Relaxed structures from a DFT study of a vacancy of N in GaN (P63mc)

They can include metastable forms, forms that only their symmetry keeps from distorting, and reference structures, such as a clean host or a free molecule. Many lattices were held, and may come from another functional. Learned potentials proposed many of the starting structures, and made any amorphous part.

A supercell with the defect (78 Ga and 77 N atoms, charge +3), relaxed in r2SCAN:
155
Lattice="11.1438 -2.7574 5.1846 -1.592 -8.2721 10.3692 6.3679 -5.5148 -10.3692" pbc="T T T"
N 7.952 -6.448 -8.428
Ga 6.365 -7.37 -7.756
N 6.368 -7.351 -5.818
N 9.547 -7.352 -5.831
N 12.731 -7.354 -5.826
N 4.772 -4.598 -5.816
Ga 6.377 -9.2 -5.188
Ga 4.779 -6.468 -5.151
Ga 7.956 -6.468 -5.15
Ga 11.139 -6.434 -5.189
N 6.367 -3.677 -3.257
N 6.384 -9.179 -3.235
N 9.554 -9.187 -3.235
N 12.738 -9.19 -3.234
N 15.924 -9.206 -3.245
N 4.776 -6.433 -3.221
N 7.958 -6.428 -3.222
N 11.126 -6.425 -3.241
N 3.187 -3.679 -3.222
Ga 4.778 -10.058 -2.654
Ga 14.287 -10.162 -2.59
Ga 7.971 -10.106 -2.597
Ga 11.137 -10.112 -2.593
Ga 9.543 -7.356 -2.587
Ga 12.668 -7.361 -2.589
Ga 6.37 -7.345 -2.584
Ga 4.78 -4.594 -2.59
Ga 7.956 -4.59 -2.588
Ga 15.588 -7.543 -2.467
N 6.392 -12.88 -0.643
N 4.776 -10.082 -0.645
N 7.963 -10.11 -0.639
N 11.146 -10.107 -0.642
N 14.331 -10.105 -0.645
N 6.368 -7.352 -0.635
N 9.552 -7.354 -0.64
N 3.182 -7.349 -0.636
N 12.739 -7.35 -0.645
N 4.781 -4.596 -0.643
N 7.956 -4.595 -0.643
N 11.144 -4.601 -0.64
N 3.186 -1.839 -0.633
Ga 4.775 -11.948 -0.483
Ga 7.983 -11.939 -0.02
Ga 11.151 -11.943 -0.007
Ga 14.322 -11.95 -0.008
Ga 6.388 -9.181 -0.019
Ga 9.56 -9.187 0.001
Ga 12.732 -9.189 0.004
Ga 4.776 -6.43 -0.005
Ga 7.964 -6.429 -0.007
Ga 11.138 -6.435 0.004
Ga 14.299 -6.414 0.033
Ga 3.188 -3.686 -0.011
Ga 6.369 -3.679 0.002
Ga 9.549 -3.687 -0.011
Ga 1.592 -0.942 -0.02
N 7.974 -11.935 1.942
N 11.157 -11.938 1.947
N 14.32 -11.933 1.947
N 3.165 -9.191 1.942
N 6.385 -9.194 1.942
N 1.571 -6.43 1.95
N 7.974 -6.431 1.946
N 3.182 -3.697 1.943
N 9.551 -3.691 1.946
N 9.544 -14.704 1.955
N 9.549 -9.193 1.954
N 12.733 -9.185 1.952
N 4.775 -6.443 1.951
N 11.147 -6.435 1.953
N 6.366 -3.68 1.953
Ga 9.617 -12.873 2.597
Ga 12.74 -12.862 2.587
Ga 7.981 -10.1 2.616
Ga 11.147 -10.101 2.594
Ga 14.317 -10.096 2.595
Ga 9.562 -7.353 2.594
Ga 12.732 -7.353 2.599
Ga 3.155 -7.296 2.595
Ga 6.394 -7.299 2.595
Ga 1.582 -4.592 2.592
Ga 4.779 -4.6 2.592
Ga 7.957 -4.596 2.589
Ga 11.143 -4.604 2.588
Ga 3.217 -1.893 2.593
Ga 6.362 -1.847 2.588
Ga 6.702 -13.057 2.719
Ga 4.775 -9.729 2.719
N 14.303 -15.638 4.538
N 9.551 -12.864 4.543
N 12.736 -12.867 4.546
N 11.143 -10.111 4.546
N 3.187 -7.358 4.54
N 6.369 -7.359 4.541
N 9.554 -7.354 4.546
N 12.736 -7.351 4.548
N 1.597 -4.595 4.541
N 4.776 -4.599 4.541
N 7.957 -4.598 4.544
N 11.142 -4.596 4.547
N 6.378 -12.87 4.556
N 1.593 -10.11 4.551
N 4.776 -10.104 4.556
N 7.962 -10.109 4.554
Ga 12.714 -14.698 5.164
Ga 4.778 -11.95 5.178
Ga 7.991 -11.926 5.223
Ga 11.145 -11.94 5.191
Ga 14.311 -11.936 5.165
Ga 3.152 -9.177 5.219
Ga 6.401 -9.178 5.221
Ga 9.562 -9.185 5.194
Ga 12.729 -9.186 5.18
Ga 1.595 -6.428 5.178
Ga 4.779 -6.433 5.187
Ga 7.967 -6.438 5.181
Ga 11.145 -6.441 5.185
Ga 3.188 -3.683 5.184
Ga 6.363 -3.681 5.179
Ga 9.548 -3.698 5.163
N 12.722 -14.693 7.125
N 11.144 -11.951 7.142
N 3.186 -9.192 7.149
N 9.55 -9.193 7.145
N 7.962 -6.453 7.133
N 1.611 -6.429 7.132
N 4.782 -6.433 7.135
N 11.138 -6.428 7.141
N 7.958 -11.943 7.152
N 6.368 -9.197 7.151
Ga 0.047 -7.378 7.717
Ga 9.547 -12.866 7.783
Ga 12.715 -12.859 7.799
Ga 1.599 -10.118 7.787
Ga 4.776 -10.116 7.782
Ga 7.964 -10.106 7.797
Ga 11.132 -10.111 7.788
Ga 6.363 -7.358 7.781
Ga 9.554 -7.361 7.786
Ga 3.2 -7.35 7.78
N 4.773 -10.115 9.729
N 11.142 -10.11 9.747
N 3.189 -7.354 9.733
N 6.368 -7.351 9.728
N 9.553 -7.354 9.745
N 7.961 -10.109 9.75
Ga 11.132 -11.953 10.367
Ga 3.188 -9.193 10.367
Ga 6.359 -9.188 10.359
Ga 9.55 -9.192 10.38
N 11.149 -11.966 12.321
N 6.351 -9.184 12.316
N 9.554 -9.19 12.377
Ga 7.917 -10.134 12.895
